Relaxed surfaces of BaCaNi3Ge2 (Pmma)

Miller indices refer to the conventional cell with roughly a = 9.5 Å, b = 4.1 Å, c = 7.4 Å. A slab's termination, or an adsorbate's site, needn't be the most stable one. Unless it was free, the lattice is the bulk crystal's, which may come from another functional.

A (001) slab (8 Ba, 8 Ca, 16 Ge and 24 Ni atoms), relaxed in r2SCAN:
56
Lattice="8.0797 0 0 0 9.471 0 0 0 30.4457" pbc="T T F"
Ba 0 0.248 7.955
Ba 0 4.487 7.955
Ge 2.184 2.368 8.928
Ge 5.895 2.368 8.928
Ni 0 2.368 10.341
Ni 4.04 2.368 10.441
Ca 2.041 7.103 10.36
Ca 6.039 7.103 10.36
Ni 2.014 0.738 10.552
Ni 6.065 0.738 10.552
Ni 2.014 3.997 10.552
Ni 6.065 3.997 10.552
Ge 0 4.756 11.53
Ge 0 9.45 11.53
Ge 4.04 0.042 11.574
Ge 4.04 4.694 11.574
Ni 2.021 5.454 12.543
Ni 6.059 5.454 12.543
Ni 2.021 8.753 12.543
Ni 6.059 8.753 12.543
Ni 0 7.103 12.708
Ni 4.04 7.103 12.718
Ca 1.994 2.368 12.756
Ca 6.086 2.368 12.756
Ge 2.029 7.103 14.154
Ge 6.051 7.103 14.154
Ba 4.04 0.01 15.226
Ba 0 4.746 15.219
Ba 4.04 4.725 15.226
Ba 0 9.461 15.219
Ge 2.011 2.368 16.291
Ge 6.069 2.368 16.291
Ni 0 2.368 17.728
Ni 4.04 2.368 17.738
Ca 2.046 7.103 17.689
Ca 6.034 7.103 17.689
Ni 2.019 0.718 17.903
Ni 6.06 0.718 17.903
Ni 2.019 4.017 17.903
Ni 6.06 4.017 17.903
Ge 4.04 0.02 18.915
Ge 4.04 4.715 18.915
Ge 0 4.777 18.872
Ge 0 9.429 18.872
Ni 2.026 5.474 19.894
Ni 6.054 5.474 19.894
Ni 2.026 8.733 19.894
Ni 6.054 8.733 19.894
Ni 0 7.103 20.005
Ca 1.999 2.368 20.086
Ca 6.081 2.368 20.086
Ni 4.04 7.103 20.105
Ge 1.855 7.103 21.517
Ge 6.224 7.103 21.517
Ba 4.04 4.984 22.491
Ba 4.04 9.223 22.491

A (001) slab (4 Ba, 4 Ca, 8 Ge and 12 Ni atoms), relaxed in r2SCAN with the first 8 atoms held:
28
Lattice="4.0399 0 0 0 9.471 0 0 0 29.3827" pbc="T T F"
Ni 2.02 5.44 12.565
Ni 2.02 8.766 12.565
Ca 2.02 2.368 12.746
Ni 0 7.103 12.718
Ge 2.02 7.103 14.16
Ba 0 0 15.223
Ba 0 4.735 15.223
Ge 2.02 2.368 16.286
Ba 0 0.108 7.956
Ba 0 4.627 7.956
Ge 2.02 2.368 8.983
Ni 0 2.368 10.419
Ca 2.02 7.103 10.416
Ni 2.02 0.652 10.522
Ni 2.02 4.083 10.522
Ge 0 0.003 11.565
Ge 0 4.733 11.565
Ni 0 2.368 17.76
Ca 2.02 7.103 17.791
Ni 2.02 0.766 17.927
Ni 2.02 3.97 17.927
Ge 0 0.074 18.971
Ge 0 4.662 18.971
Ni 2.02 5.378 19.91
Ni 2.02 8.829 19.91
Ni 0 7.103 20.058
Ca 2.02 2.368 20.172
Ge 2.02 7.103 21.334

A (101) slab (4 Ba, 4 Ca, 8 Ge and 12 Ni atoms), relaxed in r2SCAN with the first 11 atoms held:
28
Lattice="4.0399 0 0 0 11.9718 0 0 0 28.6111" pbc="T T F"
Ni 2.02 6.663 12.468
Ca 2.02 9.317 13.182
Ba 0 0.733 13.693
Ge 0 6.719 13.693
Ca 2.02 4.121 14.204
Ni 2.02 6.775 14.918
Ge 2.02 11.482 15.982
Ni 0 5.553 16.057
Ni 2.02 1.801 16.227
Ge 0 2.973 16.59
Ba 0 8.958 16.59
Ba 0 8.503 8.126
Ca 2.02 0.293 8.719
Ge 2.02 7.053 10.174
Ni 2.02 9.343 10.401
Ba 0 4.519 10.565
Ni 0 0.923 10.658
Ge 0 10.429 10.963
Ge 2.02 1.996 11.232
Ni 0 7.898 11.329
Ni 2.02 11.598 11.298
Ni 2.02 4.169 16.857
Ni 0 0.539 17.066
Ge 2.02 6.393 17.206
Ni 2.02 11.563 18.232
Ca 2.02 2.289 18.998
Ge 0 11.801 19.396
Ni 2.02 11.969 20.507

A (102) slab (6 Ba, 6 Ca, 12 Ge and 18 Ni atoms), relaxed in r2SCAN with the first 16 atoms held:
42
Lattice="4.0399 0 0 0 20.3081 0 0 0 27.4863" pbc="T T F"
Ge 2.02 5.232 11.704
Ca 2.02 15.43 11.817
Ni 2.02 7.358 12.592
Ni 2.02 12.499 12.756
Ni 0 5.752 13.049
Ge 0 8.378 13.274
Ba 0 18.532 13.274
Ni 0 11.003 13.499
Ni 2.02 4.257 13.792
Ni 2.02 9.397 13.955
Ca 2.02 1.325 14.73
Ge 2.02 11.523 14.844
Ge 0 3.961 14.981
Ba 0 14.115 14.981
Ge 2.02 16.707 15.119
Ca 2.02 6.596 15.233
Ba 0 11.654 8.031
Ge 2.02 14.058 8.197
Ca 2.02 19.115 8.313
Ni 2.02 16.066 9.23
Ni 0 14.526 9.548
Ge 0 17.054 9.881
Ba 0 6.979 9.966
Ni 2.02 13.084 10.325
Ni 0 19.461 10.295
Ni 2.02 18.05 10.658
Ge 2.02 0.052 11.144
Ba 0 2.668 11.313
Ca 2.02 10.211 11.318
Ge 0 12.824 11.545
Ni 2.02 18.869 15.982
Ni 2.02 3.63 16.147
Ni 0 17.414 16.448
Ba 0 9.92 16.6
Ge 0 19.952 16.687
Ni 0 2.229 16.941
Ni 2.02 0.663 17.311
Ni 2.02 16.121 17.285
Ge 2.02 2.727 18.216
Ge 0 16.036 18.468
Ca 2.02 18.498 18.764
Ni 2.02 15.87 19.583

A (100) slab (8 Ba, 8 Ca, 16 Ge and 24 Ni atoms), relaxed in r2SCAN:
56
Lattice="4.0399 0 0 0 14.6457 0 0 0 34.7419" pbc="T T F"
Ca 2.02 3.012 7.802
Ge 2.02 5.972 7.855
Ni 0 4.982 8.446
Ni 2.02 4.682 9.828
Ba 0 7.889 9.762
Ni 2.02 12.01 9.953
Ba 0 14.61 10.069
Ge 0 3.663 10.487
Ge 0 11.194 10.74
Ni 2.02 2.56 11.057
Ni 2.02 10.036 11.233
Ge 2.02 0.884 12.614
Ni 0 2.384 12.634
Ca 2.02 4.94 12.626
Ge 2.02 8.22 12.612
Ni 0 9.748 12.716
Ca 2.02 12.308 12.783
Ni 2.02 2.598 14.196
Ni 2.02 9.892 14.257
Ge 0 3.58 14.945
Ba 0 7.263 15.017
Ge 0 10.863 15.069
Ba 0 14.625 15.053
Ni 2.02 4.585 15.658
Ni 2.02 11.891 15.712
Ni 0 4.705 17.348
Ca 2.02 2.416 17.353
Ge 2.02 6.144 17.358
Ca 2.02 9.739 17.388
Ni 0 12.028 17.394
Ge 2.02 13.467 17.384
Ni 2.02 4.569 19.03
Ni 2.02 11.907 19.084
Ge 0 3.54 19.673
Ba 0 7.303 19.688
Ba 0 14.586 19.725
Ge 0 10.903 19.797
Ni 2.02 2.569 20.485
Ni 2.02 9.921 20.546
Ni 0 2.425 22.026
Ca 2.02 4.985 21.959
Ge 2.02 0.898 22.13
Ge 2.02 8.207 22.127
Ni 0 9.707 22.108
Ca 2.02 12.263 22.116
Ni 2.02 2.713 23.509
Ni 2.02 9.883 23.685
Ge 0 3.871 24.002
Ge 0 10.986 24.255
Ba 0 7.287 24.673
Ni 2.02 4.688 24.789
Ni 2.02 12.005 24.914
Ba 0 0.567 24.98
Ni 0 12.305 26.296
Ca 2.02 10.335 26.94
Ge 2.02 13.295 26.887
